Relaxed structures: R-3m NaTlO2(10-14) on Fm-3m CaO(100)

1 cell of NaTlO2(10-14) on 2 of CaO(100), with [1-210] along [011]; the film is strained by +1.8% and +1.0% in the plane and −0.9% along its normal. The learned potential PET-MAD placed the film on the substrate, for up to three pairs of terminations. DFT then relaxed up to 6 Å on each side of the interface, with the rest of the substrate held and the rest of the film rigid, and the same atoms of each slab alone.

The interface (16 Ca, 10 Na, 36 O and 10 Tl atoms), relaxed in r2SCAN+rVV10:
72
Lattice="3.3892 0 0 0 6.7783 0 0 0 53.76" pbc="T T F"
Ca 1.695 1.692 6.769
O 3.389 3.386 6.8
Ca 1.695 5.081 6.769
O 3.389 6.775 6.8
O 1.694 1.694 9.145
Ca 0.001 3.388 9.135
O 1.694 5.084 9.145
Ca 0.001 6.777 9.135
O 0 0 11.527
Ca 1.695 1.695 11.527
O 0 3.389 11.527
Ca 1.695 5.084 11.527
Ca 0 0 13.923
O 1.695 1.695 13.923
Ca 0 3.389 13.923
O 1.695 5.084 13.923
O 0 0 16.32
Ca 1.695 1.695 16.32
O 0 3.389 16.32
Ca 1.695 5.084 16.32
Ca 0 0 18.716
O 1.695 1.695 18.716
Ca 0 3.389 18.716
O 1.695 5.084 18.716
Ca 1.695 1.693 21.094
O 0.001 3.399 21.104
Ca 1.695 5.087 21.102
O 0.001 6.772 21.112
O 1.696 1.694 23.438
Ca 0.001 0.051 23.514
Ca 0.001 3.339 23.491
O 1.696 5.096 23.494
O 0.001 3.513 25.827
Tl 1.696 5.012 25.844
Na 1.697 1.735 25.894
O 0.002 6.654 25.884
O 1.696 5.228 28.131
Tl 0.002 0.004 28.184
Na 0.002 3.407 28.201
O 1.696 1.583 28.258
O 0.002 0.134 30.47
Tl 1.696 1.715 30.531
Na 1.696 5.105 30.532
O 0.002 3.296 30.593
O 1.696 1.857 32.812
Na 0.002 0.049 32.874
Tl 0.002 3.438 32.873
O 1.697 5.019 32.935
Na 1.696 1.771 35.216
O 0.002 3.579 35.154
Tl 1.696 5.16 35.215
O 0.002 6.742 35.277
O 1.696 5.302 37.496
Tl 0.002 0.104 37.557
O 1.697 1.686 37.619
Na 0.002 3.494 37.558
O 0.002 0.246 39.838
Tl 1.696 1.827 39.898
Na 1.696 5.216 39.9
O 0.002 3.408 39.961
Na 0.002 0.161 42.242
O 1.696 1.969 42.18
Tl 0.002 3.55 42.24
O 1.697 5.131 42.303
O 0.001 3.684 44.536
O 0.002 0.061 44.592
Na 1.695 1.871 44.565
Tl 1.696 5.274 44.581
Tl 0.005 0.27 46.883
O 1.689 5.464 46.884
O 1.705 1.709 46.993
Na 0.004 3.556 46.962

The strained slab of R-3m NaTlO2(10-14) alone (10 Na, 20 O and 10 Tl atoms), relaxed in r2SCAN+rVV10:
40
Lattice="3.3892 0 0 0 6.7783 0 0 0 34.56" pbc="T T F"
Na 1.724 1.738 6.707
O 0.134 3.582 6.674
Tl 1.736 5.021 6.776
O 3.286 6.605 6.777
Tl 0.003 0.008 9.085
O 1.695 1.595 9.126
Na 0.025 3.415 9.104
O 1.701 5.229 9.062
O 0.006 0.151 11.364
Tl 1.7 1.732 11.425
Na 1.7 5.122 11.426
O 0.006 3.313 11.487
O 1.7 1.874 13.706
Na 0.005 0.066 13.768
Tl 0.005 3.455 13.767
O 1.7 5.036 13.829
O 0.006 3.596 16.048
Na 1.7 1.788 16.11
Tl 1.7 5.177 16.109
O 0.006 6.759 16.171
O 1.7 5.319 18.39
Tl 0.005 0.121 18.451
O 1.7 1.703 18.513
Na 0.005 3.511 18.452
O 0.006 0.263 20.732
Tl 1.7 1.844 20.793
Na 1.7 5.234 20.794
O 0.006 3.425 20.855
Na 0.005 0.178 23.136
O 1.7 1.986 23.074
Tl 0.005 3.567 23.134
O 1.7 5.148 23.197
O 0.005 3.701 25.43
O 0.005 0.078 25.486
Na 1.698 1.888 25.459
Tl 1.699 5.291 25.475
Tl 0.008 0.287 27.777
O 1.693 5.481 27.778
O 1.708 1.726 27.887
Na 0.008 3.573 27.856
